Relaxed structures from a DFT study of the aqueous cleavage of the Si-O bond of Si(OH)2-O in the ring Si(OH)2O(Si(OH)2O) (a cluster model of strained SiO2) by HF with H3O⁺; 3 further explicit waters, its parts already together

They can include metastable forms and fragments. Learned potentials proposed many of the starting structures.

The reactants' complex (1 F, 14 H, 10 O and 2 Si atoms, charge +1, singlet), relaxed in B3LYP-D4 in a continuum of water:
27
pbc="F F F"
O -1.109 0.437 -1.815
Si -1.886 -0.824 -1.146
O -3.454 -0.644 -1.463
O -1.184 -2.288 -1.515
Si -0.731 -2.557 0.084
O 0.831 -2.658 0.4
O -1.412 -3.851 0.769
O -1.453 -1.069 0.453
F 2.338 -0.653 -0.018
O -0.561 0.572 2.455
O 1.807 1.062 1.723
O 1.502 0.955 -1.652
O 1.758 3.051 -0.065
H -1.586 1.107 -2.333
H -4.115 -1.287 -1.16
H 1.445 -1.885 0.215
H -2.356 -4.038 0.644
H 1.877 0.217 -1.006
H 2.558 3.594 -0.166
H 1.589 1.823 -1.148
H -0.969 0.021 1.745
H 0.826 0.885 2.036
H 2.058 0.31 1.073
H -1.107 1.372 2.515
H 0.523 0.779 -1.76
H 1.795 1.894 1.165
H 1.016 3.678 -0.03

The products' complex (1 F, 14 H, 10 O and 2 Si atoms, charge +1, singlet), relaxed in B3LYP-D4 in a continuum of water:
27
pbc="F F F"
O 0.469 -1.181 1.994
Si 1.791 -1.257 0.999
O 2.933 -2.28 1.536
O 1.283 -1.741 -0.474
Si 0.212 -1.653 -1.68
O -1.321 -1.754 -1.118
O 0.357 -0.356 -2.614
O 2.467 0.207 0.998
F 0.514 -2.916 -2.62
O 0.817 2.35 0.679
O -0.493 1.987 -1.655
O -2.468 0.63 -0.259
O -1.036 0.997 1.834
H -0.063 -1.981 2.139
H 2.863 -3.228 1.351
H -1.552 -2.441 -0.471
H 0.073 0.546 -2.296
H -0.537 0.133 1.972
H 1.074 3.254 0.922
H 0.438 2.386 -0.237
H -3.437 0.677 -0.222
H -1.351 1.701 -1.266
H -0.703 2.674 -2.308
H -1.685 0.84 1.051
H -2.235 -0.265 -0.597
H 1.92 1.022 0.868
H -0.331 1.647 1.473

An intermediate (1 F, 14 H, 10 O and 2 Si atoms, charge +1, singlet), relaxed in B3LYP-D4 in a continuum of water:
27
pbc="F F F"
O -0.888 -0.18 -2.194
Si -1.677 -0.611 -0.83
O -3.161 0.037 -0.94
O -0.77 -0.29 0.493
Si -0.697 -2.112 0.963
O 0.98 -2.022 0.839
O -1.398 -1.753 2.419
O -1.627 -2.217 -0.461
F -0.683 -3.773 1.193
O 2.46 -0.094 0.213
O 0.861 3.231 -0.181
O -0.027 1.709 1.661
O 1.497 1.099 -1.808
H -1.376 0.044 -3.002
H -3.827 -0.176 -0.267
H 1.835 -0.895 0.466
H -1.556 -2.522 2.988
H 0.664 0.639 -2.076
H 1.463 -2.849 0.989
H 2.099 0.37 -0.643
H 3.345 -0.45 0.016
H 0.181 3.801 -0.574
H 0.301 2.375 0.94
H -0.384 0.804 1.144
H -0.774 2.12 2.129
H 1.096 2.576 -0.881
H 2.064 1.137 -2.595

An intermediate (1 F, 14 H, 10 O and 2 Si atoms, charge +1, singlet), relaxed in B3LYP-D4 in a continuum of water:
27
pbc="F F F"
O -2.082 -2.212 -0.815
Si -1.079 -0.959 -0.631
O -0.891 -0.208 -2.037
O 0.222 -1.248 0.295
Si -0.198 -0.231 1.716
O -0.163 -1.48 2.795
O 1.151 0.732 1.494
O -1.609 0.042 0.645
F -0.893 0.804 2.823
O 2.638 -1.78 -0.784
O 1.073 1.596 -2.454
O -3.668 1.366 1.005
O 2.691 0.745 -0.564
H -2.515 -2.378 -1.667
H -0.191 0.481 -2.18
H 0.15 -2.32 2.429
H 1.237 1.487 2.096
H -2.486 0.62 0.823
H 1.765 -1.791 -0.317
H 3.259 -2.25 -0.205
H -3.469 2.281 1.265
H 2.13 1.105 -1.323
H 1.429 1.545 -3.357
H 0.804 2.522 -2.334
H -4.203 1.004 1.732
H 2.795 -0.274 -0.719
H 2.103 0.801 0.27

An intermediate (1 F, 14 H, 10 O and 2 Si atoms, charge +1, singlet), relaxed in B3LYP-D4 in a continuum of water:
27
pbc="F F F"
O 0.74 0.788 2.863
Si 0.115 0.242 1.483
O -1.493 0.31 1.504
O 0.744 -1.294 1.112
Si 1.45 -0.887 -0.478
O 3 -0.353 -0.648
O 0.374 -0.862 -1.747
O 0.834 0.733 0.106
F 1.893 -2.479 -0.665
O -2.187 -0.038 -1.077
O -2.035 2.556 -1.813
O 0.392 2.764 -1.317
O 0.626 -3.459 2.263
H 0.178 1.17 3.556
H -1.925 0.16 0.619
H 3.124 0.597 -0.511
H 0.385 -1.651 -2.31
H 1.505 -3.87 2.329
H -1.342 -0.402 -1.439
H -2.219 1.611 -1.563
H -2.891 -0.638 -1.369
H -0.657 2.735 -1.52
H -2.585 3.098 -1.224
H 0.607 1.948 -0.712
H 0.589 3.574 -0.814
H 0.078 -4.096 1.772
H 0.698 -2.258 1.6
